Relaxed crystal structures

Cu32Hg15CrO64 (I-4), relaxed in r2SCAN+U:
{"group": "I-4", "cell": {"a": 11.425, "c": 18.793}, "sites": [["Cu", "8g", 0.0003, 0.3746, 0.1874], ["Cu", "8g", 0.0021, 0.8753, 0.1863], ["Cu", "8g", 0.0031, 0.3735, 0.6872], ["Cu", "8g", 0.004, 0.1211, 0.6883], ["Cu", "8g", 0.119, 0.2458, 0.5609], ["Cu", "8g", 0.1188, 0.7651, 0.5627], ["Cu", "8g", 0.126, 0.7479, 0.0622], ["Cu", "8g", 0.1299, 0.2503, 0.063], ["Hg", "2a", 0, 0, 0], ["Hg", "4f", 0, 0.5, 0.5005], ["Hg", "8g", 0.0008, 0.7501, 0.3738], ["Hg", "8g", 0.0058, 0.2531, 0.8767], ["Hg", "8g", 0.2468, 0.7516, 0.7502], ["Cr", "2b", 0, 0, 0.5], ["O", "8g", 0.0612, 0.9022, 0.5998], ["O", "8g", 0.0655, 0.6381, 0.7753], ["O", "8g", 0.0658, 0.1341, 0.2745], ["O", "8g", 0.0688, 0.6372, 0.2753], ["O", "8g", 0.0699, 0.3868, 0.0994], ["O", "8g", 0.0699, 0.8865, 0.098], ["O", "8g", 0.0709, 0.1403, 0.7765], ["O", "8g", 0.0734, 0.3871, 0.5993], ["O", "8g", 0.0987, 0.8514, 0.479], ["O", "8g", 0.1092, 0.3155, 0.4728], ["O", "8g", 0.1131, 0.8136, 0.9737], ["O", "8g", 0.1279, 0.3229, 0.976], ["O", "8g", 0.131, 0.691, 0.6499], ["O", "8g", 0.1361, 0.18, 0.1505], ["O", "8g", 0.137, 0.6822, 0.1508], ["O", "8g", 0.1388, 0.1813, 0.6498]]}

Cu32Hg15BeO64 (I-4), relaxed in r2SCAN+U:
{"group": "I-4", "cell": {"a": 11.395, "c": 18.828}, "sites": [["Cu", "8g", 0.0006, 0.3747, 0.1875], ["Cu", "8g", 0.0022, 0.8751, 0.1856], ["Cu", "8g", 0.0026, 0.1224, 0.6894], ["Cu", "8g", 0.0031, 0.3734, 0.6868], ["Cu", "8g", 0.1174, 0.2439, 0.5605], ["Cu", "8g", 0.118, 0.7675, 0.5621], ["Cu", "8g", 0.1262, 0.7473, 0.062], ["Cu", "8g", 0.1312, 0.2507, 0.0633], ["Hg", "2a", 0, 0, 0], ["Hg", "4f", 0, 0.5, 0.5006], ["Hg", "8g", 0.0019, 0.7525, 0.375], ["Hg", "8g", 0.0063, 0.2538, 0.877], ["Hg", "8g", 0.2473, 0.7519, 0.75], ["Be", "2b", 0, 0, 0.5], ["O", "8g", 0.0642, 0.9011, 0.6027], ["O", "8g", 0.0663, 0.135, 0.2731], ["O", "8g", 0.0671, 0.6382, 0.7745], ["O", "8g", 0.0688, 0.6377, 0.2751], ["O", "8g", 0.0705, 0.8863, 0.0977], ["O", "8g", 0.0708, 0.387, 0.0999], ["O", "8g", 0.0721, 0.1408, 0.7768], ["O", "8g", 0.0746, 0.3868, 0.5995], ["O", "8g", 0.0971, 0.857, 0.4799], ["O", "8g", 0.1084, 0.3158, 0.4733], ["O", "8g", 0.1131, 0.8135, 0.9739], ["O", "8g", 0.1301, 0.3246, 0.9772], ["O", "8g", 0.1314, 0.6896, 0.6482], ["O", "8g", 0.1368, 0.179, 0.15], ["O", "8g", 0.1374, 0.1805, 0.6494], ["O", "8g", 0.137, 0.6812, 0.1503]]}

Cu32Hg15SnO64 (I-4), relaxed in r2SCAN+U:
{"group": "I-4", "cell": {"a": 11.466, "c": 18.743}, "sites": [["Cu", "8g", 0.0003, 0.3745, 0.1874], ["Cu", "8g", 0.0022, 0.1245, 0.1871], ["Cu", "8g", 0.0034, 0.626, 0.6871], ["Cu", "8g", 0.0044, 0.8784, 0.6874], ["Cu", "8g", 0.1191, 0.2385, 0.5614], ["Cu", "8g", 0.1225, 0.7517, 0.5624], ["Cu", "8g", 0.1264, 0.2511, 0.0623], ["Cu", "8g", 0.1276, 0.75, 0.0629], ["Hg", "2a", 0, 0, 0], ["Hg", "4f", 0, 0.5, 0.5001], ["Hg", "8g", 0.0001, 0.2525, 0.3729], ["Hg", "8g", 0.0048, 0.7478, 0.876], ["Hg", "8g", 0.246, 0.2483, 0.7496], ["Sn", "2b", 0, 0, 0.5], ["O", "8g", 0.0589, 0.1008, 0.5966], ["O", "8g", 0.065, 0.3619, 0.7755], ["O", "8g", 0.0647, 0.8665, 0.2762], ["O", "8g", 0.0681, 0.6136, 0.0989], ["O", "8g", 0.0689, 0.3636, 0.2756], ["O", "8g", 0.0686, 0.8604, 0.7765], ["O", "8g", 0.0696, 0.1134, 0.0984], ["O", "8g", 0.073, 0.6116, 0.5989], ["O", "8g", 0.1013, 0.1584, 0.4751], ["O", "8g", 0.1115, 0.6858, 0.4729], ["O", "8g", 0.1134, 0.1854, 0.9735], ["O", "8g", 0.1243, 0.6788, 0.9751], ["O", "8g", 0.1301, 0.3084, 0.65], ["O", "8g", 0.135, 0.8188, 0.1512], ["O", "8g", 0.1376, 0.3172, 0.1512], ["O", "8g", 0.1396, 0.8158, 0.6517]]}

Cu32Hg15MnO64 (I-4), relaxed in r2SCAN+U:
{"group": "I-4", "cell": {"a": 11.479, "c": 18.71}, "sites": [["Cu", "8g", 0.0001, 0.3749, 0.1875], ["Cu", "8g", 0.001, 0.8753, 0.1876], ["Cu", "8g", 0.002, 0.1233, 0.6869], ["Cu", "8g", 0.002, 0.3744, 0.6872], ["Cu", "8g", 0.1213, 0.7572, 0.5618], ["Cu", "8g", 0.1236, 0.2488, 0.5621], ["Cu", "8g", 0.1255, 0.7494, 0.0625], ["Cu", "8g", 0.127, 0.2498, 0.0628], ["Hg", "2a", 0, 0, 0], ["Hg", "4f", 0, 0.5, 0.5002], ["Hg", "8g", 0.0007, 0.7507, 0.3751], ["Hg", "8g", 0.0032, 0.2513, 0.8755], ["Hg", "8g", 0.2482, 0.751, 0.7497], ["Mn", "2b", 0, 0, 0.5], ["O", "8g", 0.0617, 0.8938, 0.5972], ["O", "8g", 0.0664, 0.6374, 0.7755], ["O", "8g", 0.0666, 0.1353, 0.2763], ["O", "8g", 0.0685, 0.3862, 0.0991], ["O", "8g", 0.0679, 0.6367, 0.2759], ["O", "8g", 0.0685, 0.138, 0.7758], ["O", "8g", 0.0688, 0.8866, 0.0991], ["O", "8g", 0.0712, 0.3876, 0.5991], ["O", "8g", 0.1074, 0.8322, 0.4754], ["O", "8g", 0.1124, 0.3168, 0.4736], ["O", "8g", 0.1131, 0.8165, 0.974], ["O", "8g", 0.1204, 0.3198, 0.9748], ["O", "8g", 0.1327, 0.6872, 0.6501], ["O", "8g", 0.1359, 0.1811, 0.1511], ["O", "8g", 0.1368, 0.682, 0.151], ["O", "8g", 0.138, 0.1831, 0.6509]]}

Cu32MgHg15O64 (I-4), relaxed in r2SCAN+U:
{"group": "I-4", "cell": {"a": 11.47, "c": 18.71}, "sites": [["Cu", "8g", 0.0002, 0.3748, 0.3125], ["Cu", "8g", 0.0012, 0.8754, 0.3125], ["Cu", "8g", 0.0018, 0.1231, 0.8131], ["Cu", "8g", 0.0022, 0.3743, 0.8129], ["Cu", "8g", 0.1208, 0.7585, 0.9383], ["Cu", "8g", 0.123, 0.2484, 0.9381], ["Cu", "8g", 0.1256, 0.7494, 0.4374], ["Cu", "8g", 0.1273, 0.25, 0.4372], ["Mg", "2a", 0, 0, 0], ["Hg", "2b", 0, 0, 0.5], ["Hg", "4f", 0, 0.5, 0.5002], ["Hg", "8g", 0.0008, 0.7512, 0.1247], ["Hg", "8g", 0.0035, 0.2516, 0.6243], ["Hg", "8g", 0.2482, 0.751, 0.7503], ["O", "8g", 0.0624, 0.8949, 0.9025], ["O", "8g", 0.0665, 0.1353, 0.2239], ["O", "8g", 0.0665, 0.6375, 0.7246], ["O", "8g", 0.0685, 0.1382, 0.7243], ["O", "8g", 0.0678, 0.6369, 0.2241], ["O", "8g", 0.0686, 0.3863, 0.4009], ["O", "8g", 0.0692, 0.8867, 0.401], ["O", "8g", 0.0717, 0.3877, 0.9009], ["O", "8g", 0.1065, 0.8337, 0.0245], ["O", "8g", 0.1122, 0.3168, 0.0265], ["O", "8g", 0.1131, 0.8163, 0.526], ["O", "8g", 0.1214, 0.3203, 0.5251], ["O", "8g", 0.1324, 0.6877, 0.8502], ["O", "8g", 0.1358, 0.181, 0.349], ["O", "8g", 0.1368, 0.6821, 0.349], ["O", "8g", 0.1376, 0.1832, 0.8492]]}

Cu32MgHg15O64 (I-4), relaxed in PBEsol:
{"group": "I-4", "cell": {"a": 11.421, "c": 18.726}, "sites": [["Cu", "8g", 0.0002, 0.3748, 0.3125], ["Cu", "8g", 0.001, 0.8753, 0.3125], ["Cu", "8g", 0.0016, 0.1232, 0.8131], ["Cu", "8g", 0.0021, 0.3743, 0.8129], ["Cu", "8g", 0.1208, 0.7579, 0.9383], ["Cu", "8g", 0.123, 0.2485, 0.9381], ["Cu", "8g", 0.1256, 0.7494, 0.4375], ["Cu", "8g", 0.1273, 0.2501, 0.4372], ["Mg", "2a", 0, 0, 0], ["Hg", "2b", 0, 0, 0.5], ["Hg", "4f", 0, 0.5, 0.5002], ["Hg", "8g", 0.0007, 0.7512, 0.1247], ["Hg", "8g", 0.0034, 0.2515, 0.6244], ["Hg", "8g", 0.2484, 0.7509, 0.7503], ["O", "8g", 0.0647, 0.8949, 0.9015], ["O", "8g", 0.0691, 0.1358, 0.2248], ["O", "8g", 0.0691, 0.6379, 0.7256], ["O", "8g", 0.0702, 0.6373, 0.225], ["O", "8g", 0.0708, 0.1384, 0.7252], ["O", "8g", 0.0709, 0.3868, 0.4], ["O", "8g", 0.0714, 0.887, 0.4], ["O", "8g", 0.0738, 0.3879, 0.9], ["O", "8g", 0.1067, 0.8353, 0.0238], ["O", "8g", 0.1118, 0.3193, 0.0255], ["O", "8g", 0.1128, 0.8188, 0.5251], ["O", "8g", 0.1205, 0.3227, 0.5242], ["O", "8g", 0.133, 0.6851, 0.8511], ["O", "8g", 0.1364, 0.1787, 0.35], ["O", "8g", 0.1372, 0.6796, 0.3499], ["O", "8g", 0.1379, 0.1809, 0.8501]]}

CaCu32Hg15O64 (I-4), relaxed in r2SCAN+U:
{"group": "I-4", "cell": {"a": 11.51, "c": 18.723}, "sites": [["Ca", "2a", 0, 0, 0], ["Cu", "8g", 0.0003, 0.1252, 0.1877], ["Cu", "8g", 0.0002, 0.1249, 0.6873], ["Cu", "8g", 0.0004, 0.6249, 0.1874], ["Cu", "8g", 0.0001, 0.6251, 0.6875], ["Cu", "8g", 0.1242, 0.2487, 0.0624], ["Cu", "8g", 0.1252, 0.2501, 0.5625], ["Cu", "8g", 0.1249, 0.7499, 0.0625], ["Cu", "8g", 0.1255, 0.7497, 0.5625], ["Hg", "2b", 0, 0, 0.5], ["Hg", "4f", 0, 0.5, 0], ["Hg", "8g", 0.0004, 0.2499, 0.8748], ["Hg", "8g", 0.0005, 0.7498, 0.3752], ["Hg", "8g", 0.2497, 0.25, 0.2498], ["O", "8g", 0.0675, 0.8636, 0.7756], ["O", "8g", 0.0678, 0.1127, 0.0995], ["O", "8g", 0.068, 0.1136, 0.5989], ["O", "8g", 0.0677, 0.3634, 0.2757], ["O", "8g", 0.0678, 0.3635, 0.7759], ["O", "8g", 0.068, 0.6135, 0.5991], ["O", "8g", 0.0676, 0.8634, 0.2761], ["O", "8g", 0.0687, 0.613, 0.0991], ["O", "8g", 0.1126, 0.1793, 0.9741], ["O", "8g", 0.1135, 0.6824, 0.974], ["O", "8g", 0.1139, 0.1825, 0.474], ["O", "8g", 0.1147, 0.6814, 0.4743], ["O", "8g", 0.1358, 0.3178, 0.1505], ["O", "8g", 0.1363, 0.3178, 0.6509], ["O", "8g", 0.1358, 0.817, 0.1512], ["O", "8g", 0.1362, 0.8178, 0.6508]]}

PbCu32Hg15O64 (I-4), relaxed in r2SCAN+U:
{"group": "I-4", "cell": {"a": 11.495, "c": 18.747}, "sites": [["Pb", "2a", 0, 0, 0], ["Cu", "8g", 0.0005, 0.3746, 0.3126], ["Cu", "8g", 0.0016, 0.1247, 0.3131], ["Cu", "8g", 0.0025, 0.6254, 0.8127], ["Cu", "8g", 0.0034, 0.877, 0.8119], ["Cu", "8g", 0.121, 0.2433, 0.9384], ["Cu", "8g", 0.1245, 0.7501, 0.937], ["Cu", "8g", 0.1261, 0.2508, 0.4377], ["Cu", "8g", 0.1263, 0.75, 0.4373], ["Hg", "2b", 0, 0, 0.5], ["Hg", "4f", 0, 0.5, 0], ["Hg", "8g", 0, 0.253, 0.1273], ["Hg", "8g", 0.0029, 0.7487, 0.6243], ["Hg", "8g", 0.2469, 0.2487, 0.7504], ["O", "8g", 0.0619, 0.1064, 0.9021], ["O", "8g", 0.0652, 0.866, 0.224], ["O", "8g", 0.0656, 0.3624, 0.7244], ["O", "8g", 0.0676, 0.6137, 0.4012], ["O", "8g", 0.0681, 0.8614, 0.723], ["O", "8g", 0.0686, 0.1137, 0.4017], ["O", "8g", 0.0688, 0.3639, 0.2243], ["O", "8g", 0.0712, 0.6117, 0.9011], ["O", "8g", 0.1062, 0.1692, 0.0262], ["O", "8g", 0.1125, 0.6852, 0.0267], ["O", "8g", 0.1138, 0.1847, 0.5265], ["O", "8g", 0.12, 0.6802, 0.5255], ["O", "8g", 0.132, 0.3116, 0.8497], ["O", "8g", 0.1352, 0.8181, 0.3488], ["O", "8g", 0.1374, 0.3173, 0.3489], ["O", "8g", 0.1389, 0.8153, 0.8477]]}
